FrPtH2 (Cmcm)

FrPtH2 was modelled from FrPdH2 (Cmcm; itself a constructed crystal) by replacing Pd by Pt.

r2SCAN: meta-GGA DFT (our DFT code), gave the structure
HSE06: hybrid DFT (our DFT code), relaxed for itself
PBEsol: plane-wave DFT (our DFT code), relaxed for itself
PET-MAD-S 1.6: machine-learned potential, relaxed for itself

Computing times, on virtual CPUs of a shared Intel Xeon server
Method | k-points | One run
r2SCAN (our DFT code) | 7×7×7 | 78 s on 1 CPU
PBEsol (our DFT code) | 7×7×7 | 73 s on 1 CPU
SCAN (VASP) | 7×7×7 | not given
r2SCAN-L (VASP) | 7×7×7 | not given
HSE06 (our DFT code) | 6×6×6 | 68 s on 6 CPUs
HISS (our DFT code) | 6×6×6 | 63 s on 6 CPUs
PET-MAD-S 1.6 | n/a | under 1 s on 1 CPU
One run is the wall time to compute the 8-atom cell from scratch, at fixed geometry with those k-points, plus any analysis of its bands, orbitals and charges, which differs between methods.

HSE06 tends to make a metal's bands too wide and its moments too large, so a GGA is often nearer to measurement. The density of states is a broadened average over interpolated bands, and can be 20% or more from the value at the Fermi level itself.

Formation energy (eV/atom): r2SCAN gives −0.341, HSE06 gives −0.348, PBEsol gives −0.295, PET-MAD-S 1.6 gives −0.392
Volume per atom (Å³): r2SCAN gives 23.27, HSE06 gives 24.15, PBEsol gives 22.50, PET-MAD-S 1.6 gives 24.35
Bulk modulus (GPa): PBEsol gives 20
Density of states within 0.4 eV of E_F (states/eV per atom): r2SCAN gives 0.13, HSE06 gives 0.15, PBEsol gives 0.14
Shear modulus (GPa): PBEsol gives 7
Debye temperature from elasticity (K): PBEsol gives 114

It has no band gap in r2SCAN, and the states at the Fermi level are mainly Fr s, Pt d and H s. It has none in HSE06 or HISS either.

At 0 K, r2SCAN finds no imaginary vibration at the zone centre, though PET-MAD-S 1.6 finds almost no stiffness against one strain.

data_FrPtH2
_symmetry_space_group_name_H-M 'Cmcm'
_symmetry_Int_Tables_number 63
_cell_length_a 5.896
_cell_length_b 11.762
_cell_length_c 5.369
_cell_angle_alpha 90
_cell_angle_beta 90
_cell_angle_gamma 90
loop_
_atom_site_label
_atom_site_fract_x
_atom_site_fract_y
_atom_site_fract_z
H1 0 0.4026 0.01
Pt1 0 0.5159 0.25
Fr1 0 0.1486 0.75